Relaxed crystal structures

LaAl4Si3 (P-6m2), relaxed in r2SCAN:
{"group": "P-6m2", "cell": {"a": 4.278, "c": 9.714}, "sites": [["La", "1a", 0, 0, 0], ["Al", "2g", 0, 0, 0.3663], ["Al", "2h", "1/3", "2/3", 0.2375], ["Si", "1d", "1/3", "2/3", 0.5], ["Si", "2i", "2/3", "1/3", 0.2025]]}

LaAl4Si3 (P-3m1), relaxed in r2SCAN:
{"group": "P-3m1", "cell": {"a": 4.175, "c": 23.536}, "sites": [["La", "2c", 0, 0, 0.1516], ["Al", "2d", "1/3", "2/3", 0.0398], ["Si", "2d", "2/3", "1/3", 0.0683], ["Si", "2d", "1/3", "2/3", 0.2334], ["Al", "2d", "2/3", "1/3", 0.2643], ["Al", "2d", "1/3", "2/3", 0.3462], ["Si", "2d", "2/3", "1/3", 0.3721], ["Al", "2d", "2/3", "1/3", 0.4759]]}

LaAl4Si3 (R-3), relaxed in r2SCAN:
{"group": "R-3", "cell": {"a": 7.381, "c": 21.373}, "sites": [["La", "6c", 0, 0, 0.3334], ["Al", "6c", 0, 0, 0.0583], ["Si", "18f", 0.3315, -0.0011, 0.0921], ["Al", "18f", 0.664, 0, 0.1238]]}

LaAl4Si3 (P21/c), relaxed in r2SCAN:
{"group": "P2_1/c", "cell": {"a": 21.724, "b": 4.24, "c": 7.257, "beta": 96.68}, "sites": [["La", "4e", 0.1636, -0.0002, 0.055], ["Al", "4e", 0.0438, 0.0001, 0.6819], ["Al", "4e", 0.2836, -0.0004, 0.429], ["Al", "4e", 0.3728, 0.0009, 0.7776], ["Al", "4e", 0.496, 0.2414, 0.137], ["Si", "4e", 0.0738, 0.5001, 0.8577], ["Si", "4e", 0.2537, 0.5003, 0.253], ["Si", "4e", 0.4028, 0.0044, 0.4489]]}

LaAl4Si3 (P-1), relaxed in r2SCAN:
{"group": "P-1", "cell": {"a": 7.456, "b": 7.197, "c": 8.243, "alpha": 90.2, "beta": 65.2, "gamma": 121.09}, "sites": [["La", "2i", 0.3346, 0.6656, -0.002], ["Al", "2i", 0.808, 0.983, 0.0427], ["Si", "2i", 0.1478, 0.9049, 0.276], ["Si", "2i", 0.8234, 0.2361, 0.2719], ["Si", "2i", 0.4891, 0.5803, 0.2782], ["Al", "2i", 0.4107, 0.8796, 0.3741], ["Al", "2i", 0.7553, 0.5398, 0.3658], ["Al", "2i", 0.0965, 0.2139, 0.3628]]}

LaAl4Si3 (C2/m), relaxed in r2SCAN:
{"group": "C2/m", "cell": {"a": 22.178, "b": 4.114, "c": 10.219, "beta": 134.77}, "sites": [["La", "4i", 0.1687, 0.5, 0.0022], ["Si", "4i", 0.1417, 0.5, 0.2667], ["Si", "4i", 0.3156, 0, 0.2811], ["Si", "4i", 0.478, 0.5, 0.2732], ["Al", "4i", 0.2391, 0, 0.3788], ["Al", "4i", 0.5642, 0, 0.3626], ["Al", "4i", 0.4009, 0.5, 0.3689], ["Al", "4i", 0.0681, 0, 0.0404]]}

LaAl4Si3 (P-3), relaxed in r2SCAN:
{"group": "P-3", "cell": {"a": 7.187, "c": 23.234}, "sites": [["La", "2c", 0, 0, 0.1544], ["La", "2d", "1/3", "2/3", 0.1555], ["La", "2d", "2/3", "1/3", 0.1533], ["Al", "6g", 0.667, 0.0007, 0.0401], ["Si", "6g", 0.3328, -0.0011, 0.0696], ["Si", "6g", 0.6695, 0.0046, 0.2374], ["Al", "6g", 0.3311, -0.0066, 0.2698], ["Al", "6g", 0.6659, -0.0015, 0.3521], ["Si", "6g", 0.3348, 0.0036, 0.3792], ["Al", "6g", 0.282, 0.8636, 0.4797]]}

LaAl4Si3 (P-1), relaxed in r2SCAN:
{"group": "P-1", "cell": {"a": 7.21, "b": 7.207, "c": 22.454, "alpha": 93.06, "beta": 83.83, "gamma": 120.02}, "sites": [["La", "2i", 0.9485, 0.0014, 0.1607], ["La", "2i", 0.279, 0.6644, 0.1607], ["La", "2i", 0.6118, 0.3341, 0.1607], ["Al", "2i", 0.6526, 0, 0.0415], ["Al", "2i", 0.9862, 0.6671, 0.042], ["Al", "2i", 0.3195, 0.3332, 0.0419], ["Si", "2i", 0.3096, -0.0002, 0.0725], ["Si", "2i", 0.9755, 0.3331, 0.0721], ["Si", "2i", 0.643, 0.6674, 0.0722], ["Si", "2i", 0.5846, -0.0003, 0.2454], ["Si", "2i", 0.9176, 0.6665, 0.2465], ["Si", "2i", 0.2496, 0.3331, 0.2504], ["Al", "2i", 0.2392, -0.0031, 0.2803], ["Al", "2i", 0.9039, 0.3336, 0.2803], ["Al", "2i", 0.5758, 0.6688, 0.2803], ["Al", "2i", 0.5456, -0.0002, 0.363], ["Al", "2i", 0.8773, 0.6666, 0.368], ["Al", "2i", 0.2093, 0.3333, 0.3722], ["Si", "2i", 0.2062, -0.0025, 0.3965], ["Si", "2i", 0.8605, 0.3283, 0.3965], ["Si", "2i", 0.5369, 0.6739, 0.3966], ["Al", "2i", 0.2282, 0.1544, 0.5097], ["Al", "2i", 0.3424, 0.5772, 0.5098], ["Al", "2i", 0.9198, 0.2685, 0.5097]]}

LaAl4Si3 (P-3m1), relaxed in r2SCAN:
{"group": "P-3m1", "cell": {"a": 8.304, "c": 22.696}, "sites": [["La", "2c", 0, 0, 0.343], ["La", "6i", 0.4994, 0.5006, 0.3411], ["Al", "2d", "1/3", "2/3", 0.1363], ["Al", "2d", "1/3", "2/3", 0.4598], ["Al", "2d", "1/3", "2/3", 0.7688], ["Al", "2d", "1/3", "2/3", 0.9835], ["Al", "6g", 0.3308, 0, 0], ["Al", "6i", 0.1635, 0.8365, 0.8625], ["Al", "6i", 0.1672, 0.8328, 0.221], ["Al", "6i", 0.1671, 0.8329, 0.5413], ["Si", "2d", "1/3", "2/3", 0.2553], ["Si", "2d", "1/3", "2/3", 0.5721], ["Si", "2d", "1/3", "2/3", 0.8771], ["Si", "6i", 0.1638, 0.8362, 0.7432], ["Si", "6i", 0.1671, 0.8329, 0.4291], ["Si", "6i", 0.1677, 0.8323, 0.1055]]}

LaAl4Si3 (C2/m), relaxed in r2SCAN:
{"group": "C2/m", "cell": {"a": 22.301, "b": 4.129, "c": 7.204, "beta": 87.69}, "sites": [["La", "4i", 0.1681, 0.5, 0.0048], ["Si", "4i", 0.0534, 0.5, 0.2822], ["Si", "4i", 0.2221, 0, 0.2799], ["Si", "4i", 0.3883, 0.5, 0.2637], ["Al", "4i", 0.1135, 0, 0.3802], ["Al", "4i", 0.4429, 0, 0.3584], ["Al", "4i", 0.2784, 0.5, 0.3657], ["Al", "4i", 0.0534, 0, 0.0518]]}

LaAl4Si3 (R-3m), relaxed in r2SCAN:
{"group": "R-3m", "cell": {"a": 4.339, "c": 30.064}, "sites": [["La", "3a", 0, 0, 0], ["Si", "3b", 0, 0, 0.5], ["Si", "6c", 0, 0, 0.2698], ["Al", "6c", 0, 0, 0.4147], ["Al", "6c", 0, 0, 0.1877]]}

LaAl4Si3 (P-1), relaxed in r2SCAN:
{"group": "P-1", "cell": {"a": 7.192, "b": 7.186, "c": 23.395, "alpha": 92.94, "beta": 84.13, "gamma": 120}, "sites": [["La", "2i", 0.9466, -0.003, 0.1541], ["La", "2i", 0.2801, 0.668, 0.1541], ["La", "2i", 0.6177, 0.3345, 0.1541], ["Al", "2i", 0.6524, 0, 0.0399], ["Al", "2i", 0.986, 0.6668, 0.0401], ["Al", "2i", 0.3192, 0.3333, 0.04], ["Si", "2i", 0.3098, 0.0006, 0.0694], ["Si", "2i", 0.9766, 0.3329, 0.0693], ["Si", "2i", 0.6422, 0.6662, 0.0694], ["Si", "2i", 0.5872, -0.0002, 0.2371], ["Si", "2i", 0.9193, 0.6664, 0.2406], ["Si", "2i", 0.2551, 0.333, 0.2331], ["Al", "2i", 0.2463, 0.0068, 0.2692], ["Al", "2i", 0.9139, 0.3299, 0.2693], ["Al", "2i", 0.5693, 0.6622, 0.2693], ["Al", "2i", 0.5475, -0.0006, 0.3512], ["Al", "2i", 0.8795, 0.6661, 0.3556], ["Al", "2i", 0.2156, 0.3329, 0.3474], ["Si", "2i", 0.2063, -0.0002, 0.3782], ["Si", "2i", 0.871, 0.3313, 0.3783], ["Si", "2i", 0.5381, 0.6668, 0.3783], ["Al", "2i", 0.2245, 0.1338, 0.4791], ["Al", "2i", 0.3727, 0.5832, 0.4793], ["Al", "2i", 0.9241, 0.2824, 0.479]]}

LaAl4Si3 (P-3), relaxed in PBEsol:
{"group": "P-3", "cell": {"a": 7.192, "c": 22.123}, "sites": [["La", "2c", 0, 0, 0.1591], ["La", "2d", "1/3", "2/3", 0.1589], ["La", "2d", "2/3", "1/3", 0.159], ["Al", "6g", 0.6667, 0.0001, 0.0425], ["Si", "6g", 0.3332, -0.0001, 0.073], ["Si", "6g", 0.6663, -0.0002, 0.2437], ["Al", "6g", 0.3336, 0.0009, 0.2772], ["Al", "6g", 0.6674, -0.0028, 0.3648], ["Si", "6g", 0.3366, 0.0019, 0.3954], ["Al", "6g", 0.267, 0.8427, 0.507]]}

LaAl4Si3 (R-3m), relaxed in PBEsol:
{"group": "R-3m", "cell": {"a": 4.338, "c": 29.52}, "sites": [["La", "3a", 0, 0, 0], ["Si", "3b", 0, 0, 0.5], ["Si", "6c", 0, 0, 0.2715], ["Al", "6c", 0, 0, 0.4131], ["Al", "6c", 0, 0, 0.188]]}

LaAl4Si3 (Cmcm), relaxed in r2SCAN:
{"group": "Cmcm", "cell": {"a": 4.108, "b": 71.076, "c": 4.21}, "sites": [["La", "4c", 0, 0.0813, 0.25], ["La", "4c", 0, 0.1564, 0.25], ["Al", "4c", 0, 0.2224, 0.25], ["Al", "4c", 0, 0.2765, 0.25], ["Al", "4c", 0, 0.6191, 0.25], ["Al", "4c", 0, 0.6963, 0.25], ["Al", "4c", 0, 0.75, 0.25], ["Al", "4c", 0, 0.8034, 0.25], ["Al", "4c", 0, 0.881, 0.25], ["Al", "4c", 0, 0.9552, 0.25], ["Si", "4c", 0, 0.0271, 0.25], ["Si", "4c", 0, 0.3255, 0.25], ["Si", "4c", 0, 0.3588, 0.25], ["Si", "4c", 0, 0.4024, 0.25], ["Si", "4c", 0, 0.435, 0.25], ["Si", "4c", 0, 0.509, 0.25]]}

LaAl2Si2 (I4/mmm), relaxed in r2SCAN:
{"group": "I4/mmm", "cell": {"a": 4.134, "c": 11.264}, "sites": [["La", "2a", 0, 0, 0], ["Al", "4d", 0, 0.5, 0.25], ["Si", "4e", 0, 0, 0.3831]]}

LaAl4Si3 (Cmcm), relaxed in PBEsol:
{"group": "Cmcm", "cell": {"a": 4.094, "b": 70.902, "c": 4.184}, "sites": [["La", "4c", 0, 0.0808, 0.25], ["La", "4c", 0, 0.1556, 0.25], ["Al", "4c", 0, 0.2221, 0.25], ["Al", "4c", 0, 0.277, 0.25], ["Al", "4c", 0, 0.6184, 0.25], ["Al", "4c", 0, 0.6954, 0.25], ["Al", "4c", 0, 0.7499, 0.25], ["Al", "4c", 0, 0.8043, 0.25], ["Al", "4c", 0, 0.8817, 0.25], ["Al", "4c", 0, 0.9555, 0.25], ["Si", "4c", 0, 0.0268, 0.25], ["Si", "4c", 0, 0.3265, 0.25], ["Si", "4c", 0, 0.3595, 0.25], ["Si", "4c", 0, 0.4031, 0.25], ["Si", "4c", 0, 0.4357, 0.25], ["Si", "4c", 0, 0.5089, 0.25]]}
